Relaxed structures from a DFT study of these cases:
- a regular Si-Si bond with added 2 F near the interface of Si4O5N2 on Si(001)
- a regular Si-Si bond near the interface of Si4O5N2 on Si(001)

They can include metastable forms and reference structures, such as a clean host or a free molecule. Learned potentials proposed many of the starting structures, and made any amorphous part.

A periodic cell (F2H6N22O54Si154), relaxed in r2SCAN:
238
Lattice="11.5491 0 0 0 11.5491 0 -0.5436 -0.5228 28.8671" pbc="T T T"
O 10.918 7.296 0.168
O 3.313 11.332 0.321
O 0.404 11.359 0.297
Si 10.31 11.422 0.498
Si 9.304 3.845 0.569
O 5.155 6.027 0.59
Si 4.954 11.254 0.625
Si 2.204 3.562 0.658
Si 4.577 7.539 0.651
Si 5.205 3.285 0.829
Si 9.473 7.453 1.006
Si 2.277 7.595 1.009
Si 1.855 11.359 1.117
Si 9.568 1.793 1.81
O 5.558 8.075 1.838
Si 5.478 5.24 2.034
Si 1.798 5.533 2.014
Si 9.56 9.586 1.958
Si 5.495 1.458 2.136
Si 1.845 1.831 2.233
Si 9.384 5.52 2.226
Si 5.54 9.667 2.284
Si 1.826 9.43 2.373
Si 7.592 1.726 3.262
Si 11.36 1.865 3.409
Si 7.396 5.612 3.412
Si 11.411 5.566 3.42
Si 7.623 9.66 3.386
Si 3.653 5.568 3.497
Si 11.347 9.464 3.509
Si 3.705 1.73 3.629
Si 3.695 9.575 3.736
Si 7.503 3.659 4.729
Si 7.506 7.617 4.697
Si 7.59 -0.059 4.817
Si 11.365 7.505 4.802
Si 11.371 11.455 4.78
Si 3.704 3.696 4.907
Si 11.387 3.713 4.852
Si 3.703 7.52 4.864
Si 3.649 11.455 5.051
Si 9.418 7.54 6.123
Si 5.666 -0.112 6.221
Si 9.485 -0.098 6.19
Si 1.753 3.695 6.23
Si 5.648 3.687 6.205
Si 9.424 3.714 6.153
Si 1.742 7.543 6.179
Si 5.645 7.565 6.172
Si 1.675 -0.104 6.252
Si 5.654 5.641 7.543
Si 9.429 5.643 7.531
Si 1.717 9.482 7.529
Si 5.624 9.486 7.542
Si 9.457 9.481 7.499
Si 1.731 1.795 7.606
Si 5.631 1.787 7.584
Si 9.465 1.809 7.559
Si 1.752 5.64 7.572
Si 3.687 1.772 8.914
Si 7.546 1.791 8.925
Si 3.705 5.649 8.909
Si 7.541 5.65 8.934
Si 11.363 5.647 8.92
Si 3.658 9.504 8.864
Si 7.549 9.488 8.892
Si 11.367 9.492 8.897
Si 11.372 1.796 8.951
Si 3.671 -0.154 10.268
Si -0.166 -0.148 10.296
Si 7.532 -0.143 10.265
Si -0.166 3.714 10.288
Si 3.694 3.697 10.256
Si 7.536 3.714 10.267
Si -0.164 7.599 10.274
Si 3.667 7.608 10.255
Si 7.54 7.589 10.28
Si 5.596 -0.147 11.617
Si 9.442 -0.132 11.634
Si 1.779 3.681 11.631
Si 5.613 3.711 11.618
Si 9.449 3.684 11.616
Si 9.473 7.62 11.631
Si 5.59 7.668 11.612
Si 1.774 -0.159 11.669
Si 1.756 7.577 11.662
Si 9.517 5.64 12.874
Si 5.538 5.707 12.866
Si 1.759 1.77 13.036
Si 5.607 1.763 12.969
Si 9.425 1.772 13.008
Si 1.767 5.602 12.975
Si 9.429 9.537 13.036
Si 1.812 9.487 13.079
Si 5.639 9.556 13.08
Si 7.53 5.785 14.043
Si -0.172 5.469 14.307
Si 3.689 5.667 14.341
Si -0.186 9.493 14.349
Si -0.209 1.711 14.368
Si 7.492 1.732 14.378
Si 3.726 1.797 14.366
Si 3.757 9.504 14.497
Si 7.561 9.637 14.511
Si 7.346 3.869 15.285
Si -0.172 7.461 15.504
Si 7.533 7.553 15.592
Si 3.693 3.733 15.707
Si -0.192 -0.171 15.788
Si 3.738 -0.051 15.804
Si 11.243 3.552 15.796
Si 3.802 7.513 15.839
Si 7.621 -0.01 16.064
Si 9.067 3.857 16.762
Si 5.649 4.439 16.81
Si 9.481 7.094 16.789
Si 1.693 7.8 16.841
F 1.8 9.447 16.849
Si 1.74 0.273 17.005
H 1.704 1.791 16.975
Si 1.734 3.88 17.012
Si 5.799 6.794 16.958
F 1.643 5.515 17.148
Si 5.572 -0.036 17.315
N 9.325 5.426 17.417
Si 9.688 -0.027 17.482
O 8.308 2.755 17.792
O 5.342 10.103 18.198
O 6.054 3.946 18.358
N 9.783 7.633 18.422
O 1.339 7.652 18.414
N 5.655 1.335 18.454
O 6.302 6.967 18.513
O 9.501 10.23 18.454
O 10.252 1.118 18.552
Si 6.908 2.588 18.625
O 2.031 3.534 18.573
Si 9.735 6.005 18.958
Si 1.841 -0.052 19.363
Si 9.4 8.937 19.425
O 11.156 5.446 19.49
N 3.558 -0.118 19.622
O 3.41 8.654 19.591
Si 4.424 9.927 19.555
Si 4.548 1.297 19.823
Si 1.809 8.346 19.787
Si 7.159 7.053 19.891
N 1.039 1.45 20.018
N 7.812 8.66 20.012
Si 10.861 1.308 20.066
O 7.415 2.308 20.128
Si 1.932 2.981 20.092
N 8.505 5.915 20.127
N 1.187 9.988 20.066
N 3.494 2.485 20.63
O 7.58 -0.316 20.807
O 1.365 7.106 20.825
O 10.38 9.014 20.77
O 5.424 9.697 20.805
O 10.574 -0.023 20.93
O 10.148 2.498 20.911
Si 0.461 5.691 20.853
H 6.162 6.826 20.938
O 1.343 4.277 20.978
Si 7.026 9.734 21.069
Si 7.066 1.165 21.249
Si -0.105 10.193 21.193
N 5.389 1.124 21.367
Si 9.018 5.631 21.739
H 2.954 0.455 22.127
Si 3.905 1.568 22.111
N 10.749 5.838 22.051
O 8.608 4.146 22.234
Si 9.254 2.669 22.279
O 8.011 1.633 22.474
O 8.104 6.686 22.564
O 7.322 9.261 22.605
O 0.543 10.373 22.68
Si 7.235 7.809 23.323
O 5.646 7.423 23.372
O 10.184 2.459 23.573
O 3.958 2.035 23.672
Si 10.961 6.151 23.733
H 1.253 4.713 23.756
O 10.802 7.739 24.077
Si 1.009 10.89 24.173
H 7.075 4.383 24.34
N 0.865 5.457 24.322
O 3.231 8.094 24.34
O 2.516 -0.072 24.394
O 9.648 5.527 24.476
O 0.059 0.559 24.633
Si 4.711 7.513 24.691
Si 3.584 1.032 24.94
Si 10.493 1.676 24.949
N 7.84 7.747 24.926
N 0.879 9.482 25.132
N 7.11 4.952 25.175
Si 8.386 6.084 25.328
Si 10.907 8.753 25.345
O 4.92 0.265 25.435
O 4.601 6.03 25.379
O 9.793 9.918 25.429
Si 2.201 8.504 25.547
O 9.213 0.929 25.603
N 5.383 8.622 25.823
O 11.011 2.79 25.985
Si 1.355 5.551 25.974
Si 7.064 8.833 26.038
N 7.28 10.555 26.026
O 3.034 1.947 26.154
Si 5.734 5.147 26.172
O 1.816 7.08 26.222
Si 8.907 11.02 26.241
O 2.482 4.47 26.402
Si 5.943 -0.08 26.663
O 10.881 7.916 26.725
O 2.964 9.385 26.657
N 5.101 3.673 26.798
Si 3.408 3.289 27.023
N 0.011 5.26 27.019
N 8.871 6.156 26.953
Si 4.459 9.106 27.174
O 6.5 1.301 27.307
Si -0.386 3.62 27.356
O 6.295 6.038 27.421
Si 10.461 6.513 27.431
O 7.457 8.385 27.557
O 9.234 11.016 27.833
Si 6.087 2.756 27.93
N 5.109 10.54 27.887
Si 7.627 6.799 27.954
O 0.732 2.832 28.204
O 4.38 7.892 28.22
O 9.898 3.598 28.327
O 7.439 3.454 28.476
H 1.213 7.323 28.524
N 3.199 2.991 28.738

A periodic cell (F2H6N22O54Si154), relaxed in r2SCAN:
238
Lattice="11.5491 0 0 0 11.5491 0 -0.5436 -0.5228 28.8671" pbc="T T T"
O 10.915 7.293 0.163
O 0.398 11.349 0.295
O 3.306 11.323 0.318
Si 10.303 11.415 0.493
Si 2.2 3.554 0.649
Si 9.3 3.84 0.57
O 5.151 6.021 0.587
Si 4.572 7.531 0.65
Si 4.948 11.248 0.624
Si 5.204 3.282 0.824
Si 9.47 7.445 1.003
Si 2.271 7.587 1.006
Si 1.848 11.35 1.114
Si 9.56 1.785 1.806
O 5.552 8.069 1.837
Si 5.472 5.235 2.033
Si 1.79 5.524 2.009
Si 9.551 9.579 1.954
Si 5.487 1.454 2.131
Si 1.838 1.825 2.226
Si 9.375 5.514 2.226
Si 5.532 9.66 2.284
Si 1.818 9.421 2.372
Si 7.583 1.719 3.258
Si 11.353 1.857 3.404
Si 7.387 5.607 3.412
Si 11.404 5.558 3.417
Si 7.615 9.653 3.385
Si 3.644 5.559 3.495
Si 11.338 9.455 3.506
Si 3.697 1.723 3.625
Si 3.686 9.565 3.735
Si 7.492 3.651 4.725
Si 7.496 7.61 4.698
Si 7.581 -0.066 4.815
Si 11.378 3.704 4.848
Si 11.354 7.497 4.801
Si 11.361 11.447 4.777
Si 3.694 3.687 4.905
Si 3.693 7.51 4.865
Si 3.639 11.447 5.047
Si 9.413 3.706 6.146
Si 9.408 7.531 6.124
Si 1.663 -0.112 6.248
Si 9.476 -0.105 6.188
Si 1.742 3.686 6.227
Si 5.639 3.677 6.204
Si 1.731 7.534 6.178
Si 5.635 7.555 6.174
Si 5.655 11.428 6.218
Si 5.644 5.628 7.544
Si 9.418 5.63 7.528
Si 1.704 9.474 7.527
Si 5.613 9.478 7.542
Si 9.444 9.474 7.498
Si 1.718 1.786 7.604
Si 5.619 1.776 7.583
Si 9.452 1.804 7.555
Si 1.741 5.63 7.571
Si 3.673 1.766 8.912
Si 7.535 1.778 8.923
Si 11.357 1.795 8.948
Si 3.693 5.636 8.909
Si 7.534 5.633 8.935
Si 11.35 5.634 8.918
Si 3.644 9.495 8.861
Si 7.537 9.478 8.894
Si 11.353 9.485 8.897
Si 3.656 7.597 10.249
Si 3.655 -0.16 10.262
Si 7.521 -0.153 10.27
Si -0.188 -0.149 10.289
Si -0.171 3.706 10.296
Si 3.68 3.686 10.261
Si 7.518 3.695 10.27
Si -0.178 7.586 10.268
Si 7.528 7.574 10.278
Si 5.579 -0.151 11.613
Si 9.431 -0.151 11.647
Si 1.772 3.684 11.649
Si 5.596 3.709 11.626
Si 9.435 3.656 11.611
Si 5.578 7.644 11.606
Si 9.462 7.602 11.63
Si 1.75 -0.153 11.654
Si 1.741 7.553 11.65
Si 9.484 5.613 12.861
Si 5.489 5.697 12.884
Si 1.758 1.761 13.045
Si 5.586 1.758 12.972
Si 9.416 1.754 13.024
Si 1.799 5.604 13.003
Si 1.791 9.481 13.033
Si 5.628 9.543 13.055
Si 9.419 9.512 13.053
Si 7.498 5.787 14.031
Si -0.19 5.446 14.267
Si -0.206 1.674 14.384
Si 7.471 1.737 14.381
Si 3.717 1.807 14.394
Si 3.686 5.819 14.425
Si -0.172 9.455 14.35
Si 3.72 9.524 14.424
Si 7.535 9.631 14.511
Si 7.295 3.879 15.282
Si -0.262 7.417 15.491
Si 7.448 7.548 15.586
Si 3.678 3.791 15.669
Si -0.187 -0.234 15.809
Si 3.77 -0.077 15.8
Si 11.196 3.548 15.784
Si 7.616 -0.003 16.061
Si 3.711 7.806 16.08
Si 9.018 3.86 16.754
Si 5.607 4.475 16.827
Si 9.39 7.095 16.783
H 1.679 1.739 16.938
Si 1.588 7.256 16.857
Si 1.769 0.183 17.003
Si 1.722 3.69 16.975
Si 5.705 6.828 16.979
F 3.495 9.134 17.205
F 1.604 5.602 17.314
Si 5.598 -0.036 17.36
N 9.271 5.426 17.408
Si 9.674 -0.04 17.481
O 8.284 2.758 17.791
O 1.279 7.976 18.273
N 5.629 1.382 18.444
O 6.047 3.986 18.369
N 9.734 7.632 18.413
O 5.499 10.179 18.352
O 10.247 1.115 18.539
O 6.318 6.977 18.507
O 9.464 10.234 18.468
Si 6.885 2.617 18.63
O 2.025 3.522 18.555
Si 9.689 6.003 18.945
Si 1.846 -0.048 19.38
Si 9.372 8.936 19.432
O 11.121 5.439 19.451
N 3.561 -0.115 19.618
Si 4.443 9.926 19.6
Si 1.802 8.408 19.743
O 3.413 8.658 19.727
Si 4.541 1.309 19.817
Si 7.137 7.057 19.901
N 1.028 1.454 19.999
N 7.797 8.659 20.046
Si 10.846 1.311 20.055
O 7.404 2.32 20.126
Si 1.92 2.98 20.087
N 8.483 5.912 20.131
N 1.175 10.025 20.085
N 3.478 2.491 20.628
O 1.34 7.098 20.677
O 7.571 -0.308 20.821
Si 0.436 5.697 20.806
O 10.377 9.02 20.76
O 10.554 -0.009 20.932
O 10.141 2.508 20.898
O 1.325 4.287 20.94
H 6.137 6.819 20.942
O 5.41 9.701 20.885
Si 7.018 9.742 21.101
Si 7.059 1.176 21.248
Si -0.125 10.207 21.198
N 5.381 1.14 21.362
Si 9.013 5.639 21.736
N 10.751 5.853 22.03
H 2.943 0.459 22.121
Si 3.896 1.572 22.109
O 8.619 4.153 22.24
Si 9.254 2.673 22.273
O 8.005 1.647 22.471
O 8.107 6.694 22.565
O 7.343 9.276 22.634
O 0.513 10.384 22.689
Si 7.241 7.816 23.331
O 5.652 7.43 23.371
O 10.191 2.446 23.561
O 3.952 2.032 23.67
H 1.26 4.72 23.742
Si 10.964 6.155 23.718
O 10.804 7.742 24.063
Si 1.002 10.891 24.179
H 7.076 4.379 24.332
N 0.865 5.458 24.311
O 3.232 8.09 24.337
O 2.512 -0.075 24.387
O 9.652 5.53 24.465
O 0.061 0.561 24.654
Si 4.713 7.511 24.687
Si 3.581 1.027 24.937
Si 10.485 1.674 24.947
N 7.843 7.742 24.933
N 0.878 9.479 25.13
N 7.113 4.945 25.168
Si 8.388 6.077 25.324
Si 10.904 8.75 25.338
O 4.915 0.258 25.432
O 4.604 6.024 25.368
O 9.792 9.916 25.423
Si 2.201 8.501 25.543
O 9.201 0.923 25.59
N 5.382 8.615 25.825
O 10.984 2.795 25.984
Si 1.353 5.547 25.967
Si 7.063 8.825 26.043
N 7.276 10.547 26.026
O 3.03 1.942 26.151
Si 5.735 5.14 26.163
O 1.815 7.075 26.217
Si 8.902 11.016 26.235
O 2.482 4.466 26.391
Si 5.938 -0.087 26.661
O 10.875 7.909 26.714
O 2.962 9.381 26.654
N 5.1 3.668 26.79
Si 3.406 3.285 27.017
N 0.011 5.257 27.013
N 8.871 6.144 26.95
Si 4.456 9.099 27.174
O 6.495 1.294 27.304
Si -0.39 3.619 27.355
O 6.293 6.03 27.414
Si 10.46 6.508 27.427
O 7.457 8.376 27.56
O 9.233 11.016 27.827
Si 6.086 2.751 27.924
N 5.105 10.533 27.886
Si 7.626 6.788 27.951
O 0.736 2.825 28.188
O 4.374 7.884 28.218
O 9.908 3.603 28.345
O 7.444 3.445 28.462
H 1.21 7.316 28.519
N 3.198 2.988 28.733

A periodic cell (F2H6N22O54Si154), relaxed in HSE06:
238
Lattice="11.5491 0 0 0 11.5491 0 -0.5436 -0.5228 28.8671" pbc="T T T"
O 10.912 7.28 0.165
O 3.3 11.322 0.341
O 0.391 11.355 0.324
Si 10.3 11.416 0.521
Si 9.299 3.83 0.576
O 5.147 6.031 0.612
Si 4.94 11.247 0.633
Si 2.197 3.564 0.667
Si 4.571 7.539 0.677
Si 5.184 3.289 0.834
Si 9.472 7.445 1.003
Si 2.271 7.587 1.037
Si 1.844 11.354 1.134
Si 9.565 1.787 1.829
O 5.55 8.074 1.862
Si 5.466 5.239 2.049
Si 1.796 5.525 2.037
Si 9.556 9.576 1.971
Si 5.481 1.458 2.138
Si 1.843 1.83 2.243
Si 9.379 5.513 2.228
Si 5.531 9.666 2.3
Si 1.817 9.427 2.392
Si 7.582 1.722 3.267
Si 11.358 1.862 3.421
Si 7.392 5.604 3.419
Si 11.403 5.559 3.429
Si 7.618 9.654 3.393
Si 3.647 5.566 3.515
Si 11.338 9.457 3.524
Si 3.7 1.727 3.639
Si 3.687 9.573 3.749
Si 7.497 3.651 4.735
Si 7.5 7.611 4.702
Si 7.584 -0.063 4.821
Si 11.358 7.498 4.812
Si 11.364 11.452 4.788
Si 3.699 3.691 4.917
Si 11.38 3.709 4.862
Si 3.697 7.518 4.876
Si 3.643 11.454 5.062
Si 9.409 7.534 6.129
Si 9.478 -0.101 6.194
Si 1.747 3.691 6.237
Si 5.644 3.682 6.212
Si 9.416 3.708 6.158
Si 1.735 7.538 6.186
Si 5.641 7.561 6.178
Si 5.662 11.433 6.226
Si 1.667 -0.108 6.258
Si 5.648 5.636 7.546
Si 9.422 5.637 7.535
Si 1.711 9.478 7.533
Si 5.619 9.482 7.545
Si 9.45 9.477 7.501
Si 1.724 1.79 7.61
Si 5.626 1.782 7.588
Si 9.458 1.804 7.563
Si 1.746 5.636 7.577
Si 3.681 1.766 8.915
Si 7.54 1.786 8.927
Si 3.7 5.645 8.912
Si 7.535 5.645 8.936
Si 11.356 5.643 8.921
Si 3.652 9.5 8.864
Si 7.544 9.484 8.893
Si 11.359 9.489 8.897
Si 11.365 1.792 8.953
Si -0.173 -0.153 10.296
Si 3.664 -0.159 10.267
Si 7.527 -0.148 10.265
Si -0.172 3.71 10.288
Si 3.688 3.691 10.254
Si 7.53 3.709 10.266
Si -0.17 7.596 10.271
Si 3.661 7.605 10.254
Si 7.535 7.585 10.279
Si 5.59 -0.152 11.615
Si 9.436 -0.136 11.633
Si 1.774 3.677 11.627
Si 5.607 3.705 11.615
Si 9.443 3.678 11.612
Si 9.467 7.617 11.627
Si 5.584 7.665 11.607
Si 1.768 -0.163 11.667
Si 1.749 7.574 11.658
Si 9.512 5.636 12.866
Si 5.531 5.702 12.855
Si 1.753 1.766 13.031
Si 5.601 1.759 12.965
Si 9.42 1.769 13.005
Si 1.762 5.6 12.968
Si 9.422 9.532 13.033
Si 1.805 9.482 13.075
Si 5.635 9.551 13.074
Si 7.523 5.782 14.027
Si -0.178 5.465 14.297
Si 3.685 5.664 14.33
Si -0.195 9.488 14.344
Si -0.213 1.709 14.363
Si 7.486 1.727 14.371
Si 3.718 1.793 14.361
Si 3.752 9.498 14.487
Si 7.554 9.634 14.507
Si 7.342 3.868 15.271
Si -0.181 7.453 15.497
Si 7.527 7.543 15.576
Si 3.687 3.732 15.694
Si -0.2 -0.174 15.779
Si 3.73 -0.058 15.794
Si 11.237 3.553 15.787
Si 3.802 7.508 15.826
Si 7.611 -0.011 16.057
Si 9.058 3.856 16.753
Si 5.644 4.437 16.792
Si 9.47 7.082 16.778
Si 1.692 7.798 16.824
F 1.79 9.443 16.802
Si 5.8 6.789 16.948
Si 1.734 0.261 16.994
H 1.702 1.778 16.955
Si 1.729 3.889 17
F 1.649 5.52 17.138
Si 5.558 -0.033 17.308
N 9.319 5.421 17.415
Si 9.68 -0.028 17.473
O 8.291 2.748 17.768
O 5.331 10.113 18.193
O 6.043 3.939 18.337
N 5.639 1.338 18.44
N 9.759 7.632 18.407
O 1.348 7.673 18.398
O 9.49 10.226 18.434
O 6.309 6.968 18.499
O 10.241 1.11 18.55
Si 6.896 2.584 18.607
O 2.016 3.525 18.556
Si 9.72 6.01 18.954
Si 1.835 -0.051 19.354
Si 9.393 8.94 19.411
O 11.14 5.461 19.491
N 3.551 -0.11 19.611
O 3.411 8.662 19.592
Si 4.419 9.938 19.55
Si 4.537 1.304 19.81
Si 1.813 8.351 19.777
Si 7.157 7.063 19.882
N 1.031 1.449 20.003
N 7.808 8.669 20.007
Si 10.855 1.298 20.06
O 7.406 2.299 20.105
Si 1.919 2.983 20.078
N 8.499 5.927 20.128
N 1.191 9.989 20.061
N 3.479 2.486 20.619
O 10.384 9.015 20.744
O 7.569 -0.314 20.824
Si 0.454 5.7 20.845
O 1.365 7.108 20.806
O 5.419 9.707 20.796
O 10.579 -0.032 20.921
O 10.143 2.476 20.92
H 6.154 6.841 20.926
O 1.332 4.282 20.957
Si 7.018 9.735 21.069
Si 7.053 1.172 21.237
Si -0.102 10.186 21.183
N 5.377 1.137 21.348
Si 9.015 5.638 21.738
N 10.746 5.855 22.049
H 2.947 0.451 22.115
Si 3.894 1.568 22.098
O 8.625 4.147 22.221
Si 9.246 2.663 22.279
O 7.985 1.651 22.463
O 8.086 6.678 22.564
O 7.304 9.248 22.599
O 0.538 10.361 22.674
Si 7.216 7.8 23.32
O 5.629 7.42 23.376
O 10.154 2.438 23.586
O 3.956 2.022 23.66
H 1.257 4.735 23.742
Si 10.95 6.155 23.734
O 10.788 7.737 24.092
Si 1 10.88 24.167
N 0.847 5.452 24.324
O 2.499 -0.064 24.385
H 7.073 4.371 24.354
O 3.224 8.078 24.351
O 9.633 5.53 24.465
O 0.038 0.538 24.624
Si 4.705 7.504 24.701
Si 3.578 1.028 24.931
N 7.818 7.743 24.924
Si 10.479 1.655 24.956
N 0.876 9.473 25.13
N 7.107 4.948 25.181
Si 8.376 6.086 25.323
O 4.902 0.249 25.436
O 4.606 6.022 25.387
Si 10.904 8.746 25.36
O 9.783 9.899 25.468
O 9.208 0.907 25.623
Si 2.193 8.488 25.553
N 5.37 8.613 25.836
O 11.006 2.762 25.996
Si 1.342 5.539 25.973
Si 7.05 8.826 26.043
N 7.266 10.548 26.042
O 3.04 1.951 26.144
Si 5.736 5.141 26.181
O 1.807 7.064 26.225
Si 8.895 11.006 26.268
O 2.472 4.462 26.398
Si 5.92 -0.091 26.668
O 10.894 7.903 26.734
O 2.952 9.362 26.667
N 5.096 3.673 26.808
N 8.87 6.162 26.944
Si 3.403 3.288 27.022
N -0.003 5.243 27.013
Si 4.446 9.094 27.188
O 6.464 1.292 27.312
Si -0.402 3.605 27.358
O 6.3 6.026 27.431
Si 10.458 6.503 27.431
O 7.449 8.376 27.557
Si 6.068 2.746 27.94
N 5.09 10.531 27.895
O 9.217 11.008 27.86
Si 7.63 6.795 27.95
O 0.709 2.837 28.228
O 4.37 7.894 28.248
O 9.873 3.584 28.317
O 7.422 3.419 28.504
H 1.211 7.298 28.547
N 3.184 2.994 28.736

A periodic cell (F2H6N22O54Si154), relaxed in HSE06:
238
Lattice="11.5491 0 0 0 11.5491 0 -0.5436 -0.5228 28.8671" pbc="T T T"
O 10.91 7.28 0.165
O 3.3 11.322 0.34
O 0.39 11.354 0.322
Si 10.299 11.416 0.518
Si 9.297 3.83 0.578
O 5.148 6.029 0.612
Si 4.939 11.245 0.632
Si 2.197 3.562 0.664
Si 4.572 7.537 0.677
Si 5.185 3.288 0.833
Si 9.469 7.444 1.001
Si 2.272 7.585 1.036
Si 1.843 11.353 1.132
Si 9.564 1.785 1.829
O 5.553 8.073 1.86
Si 5.466 5.237 2.05
Si 1.795 5.523 2.036
Si 9.555 9.575 1.969
Si 5.481 1.456 2.137
Si 1.842 1.829 2.241
Si 9.376 5.513 2.229
Si 5.53 9.664 2.299
Si 1.816 9.425 2.39
Si 7.581 1.72 3.267
Si 11.357 1.86 3.42
Si 7.39 5.603 3.421
Si 11.402 5.557 3.428
Si 7.617 9.654 3.393
Si 3.645 5.563 3.514
Si 11.337 9.456 3.522
Si 3.7 1.725 3.638
Si 3.686 9.571 3.748
Si 7.496 3.65 4.735
Si 7.499 7.611 4.701
Si 7.583 -0.064 4.822
Si 11.358 7.496 4.809
Si 11.363 11.45 4.788
Si 3.699 3.689 4.917
Si 11.38 3.707 4.861
Si 3.696 7.516 4.874
Si 3.642 11.452 5.061
Si 9.41 7.533 6.127
Si 9.477 -0.102 6.194
Si 1.746 3.688 6.236
Si 5.643 3.679 6.213
Si 9.416 3.706 6.159
Si 1.735 7.535 6.184
Si 5.64 7.558 6.177
Si 5.661 11.43 6.225
Si 1.666 -0.111 6.258
Si 5.648 5.635 7.546
Si 9.423 5.636 7.533
Si 1.71 9.475 7.532
Si 5.619 9.479 7.544
Si 9.449 9.474 7.499
Si 1.723 1.788 7.61
Si 5.626 1.779 7.589
Si 9.457 1.803 7.564
Si 1.746 5.634 7.576
Si 3.68 1.765 8.914
Si 7.539 1.78 8.93
Si 3.7 5.645 8.91
Si 7.536 5.642 8.934
Si 11.355 5.644 8.92
Si 3.651 9.497 8.863
Si 7.543 9.477 8.892
Si 11.358 9.487 8.896
Si 11.365 1.791 8.954
Si -0.173 -0.155 10.295
Si 3.666 -0.161 10.265
Si 7.53 -0.158 10.265
Si -0.172 3.711 10.287
Si 3.688 3.692 10.252
Si 7.531 3.707 10.265
Si -0.171 7.596 10.273
Si 3.659 7.604 10.254
Si 7.533 7.579 10.281
Si 5.593 -0.165 11.611
Si 9.439 -0.151 11.637
Si 1.774 3.688 11.626
Si 5.607 3.705 11.612
Si 9.443 3.67 11.612
Si 9.466 7.607 11.628
Si 5.581 7.655 11.61
Si 1.769 -0.161 11.663
Si 1.748 7.581 11.66
Si 5.616 1.751 12.948
Si 9.506 5.626 12.867
Si 5.517 5.695 12.867
Si 1.759 1.773 13.019
Si 9.423 1.758 13.003
Si 1.757 5.61 12.972
Si 9.428 9.516 13.04
Si 1.808 9.492 13.078
Si 5.634 9.54 13.077
Si 7.516 5.779 14.027
Si 3.735 1.83 14.33
Si -0.185 5.489 14.299
Si -0.204 1.732 14.353
Si 7.49 1.728 14.371
Si 3.67 5.695 14.351
Si -0.185 9.5 14.356
Si 3.75 9.525 14.493
Si 7.554 9.628 14.508
Si 7.332 3.869 15.275
Si -0.176 7.474 15.513
Si 7.519 7.539 15.576
Si 3.667 3.744 15.692
Si -0.207 -0.149 15.771
Si 3.763 -0.005 15.767
Si 11.238 3.579 15.779
Si 3.78 7.559 15.851
Si 7.615 -0.011 16.055
Si 9.055 3.856 16.75
Si 5.629 4.437 16.797
Si 9.465 7.082 16.775
H 1.73 1.734 16.944
Si 5.782 6.794 16.947
Si 1.682 7.263 16.89
Si 1.77 -0.244 16.991
Si 1.738 3.272 16.966
F 1.929 9.639 16.982
F 1.742 5.65 17.132
Si 5.566 -0.026 17.306
N 9.317 5.42 17.412
Si 9.678 -0.025 17.47
O 8.289 2.751 17.768
O 5.323 10.118 18.181
O 6.039 3.941 18.34
N 5.642 1.34 18.444
N 9.748 7.631 18.405
O 1.303 7.742 18.383
O 9.497 10.226 18.429
O 10.233 1.114 18.547
O 6.306 6.969 18.495
Si 6.895 2.588 18.61
O 2.001 3.552 18.555
Si 9.715 6.01 18.952
Si 1.835 -0.053 19.369
Si 9.392 8.941 19.408
O 11.137 5.466 19.487
Si 4.415 9.935 19.542
N 3.553 -0.108 19.612
O 3.409 8.659 19.586
Si 4.539 1.304 19.813
Si 1.809 8.362 19.769
Si 7.154 7.065 19.877
N 1.033 1.449 19.975
N 7.806 8.672 20.003
Si 10.856 1.299 20.052
O 7.407 2.304 20.108
Si 1.921 2.989 20.071
N 8.495 5.926 20.127
N 1.199 9.991 20.092
N 3.478 2.486 20.619
O 10.38 9.019 20.744
O 7.568 -0.312 20.823
Si 0.455 5.701 20.837
O 1.372 7.103 20.788
O 5.418 9.708 20.786
O 10.583 -0.028 20.918
O 10.152 2.478 20.917
H 6.152 6.846 20.923
O 1.329 4.281 20.956
Si 7.015 9.736 21.065
Si 7.055 1.174 21.238
Si -0.107 10.187 21.194
N 5.378 1.14 21.351
Si 9.017 5.64 21.735
N 10.749 5.859 22.045
H 2.946 0.453 22.115
Si 3.894 1.57 22.099
O 8.631 4.147 22.22
Si 9.253 2.664 22.277
O 7.993 1.651 22.461
O 8.086 6.678 22.562
O 7.299 9.248 22.595
O 0.517 10.368 22.69
Si 7.214 7.8 23.317
O 5.627 7.419 23.375
O 10.16 2.435 23.583
O 3.954 2.023 23.662
H 1.264 4.743 23.737
Si 10.951 6.156 23.731
O 10.79 7.738 24.091
Si 0.996 10.883 24.177
H 7.072 4.372 24.349
N 0.847 5.452 24.323
O 2.498 -0.064 24.385
O 3.223 8.078 24.352
O 9.634 5.532 24.462
O 0.041 0.544 24.643
Si 4.703 7.503 24.7
Si 3.577 1.028 24.932
N 7.818 7.743 24.921
Si 10.476 1.657 24.959
N 0.876 9.474 25.136
N 7.106 4.948 25.178
Si 8.376 6.087 25.32
O 4.901 0.247 25.436
O 4.605 6.021 25.385
Si 10.904 8.746 25.361
O 9.783 9.9 25.466
O 9.202 0.907 25.618
Si 2.192 8.488 25.555
N 5.369 8.612 25.835
O 10.993 2.768 25.999
Si 1.341 5.538 25.973
Si 7.049 8.825 26.041
N 7.265 10.547 26.041
O 3.04 1.95 26.145
Si 5.736 5.14 26.178
O 1.806 7.064 26.225
Si 8.893 11.006 26.265
O 2.472 4.462 26.398
Si 5.92 -0.093 26.667
O 10.891 7.904 26.734
O 2.953 9.361 26.669
N 5.096 3.672 26.806
N 8.869 6.16 26.942
Si 3.403 3.288 27.022
N -0.003 5.244 27.014
Si 4.447 9.092 27.188
O 6.463 1.29 27.311
Si -0.403 3.607 27.361
O 6.299 6.024 27.429
Si 10.457 6.503 27.43
O 7.448 8.374 27.554
Si 6.069 2.745 27.939
Si 7.629 6.793 27.947
N 5.09 10.529 27.894
O 9.216 11.01 27.858
O 0.712 2.835 28.223
O 4.371 7.891 28.247
O 9.88 3.59 28.329
O 7.426 3.417 28.499
H 1.213 7.296 28.545
N 3.185 2.994 28.736
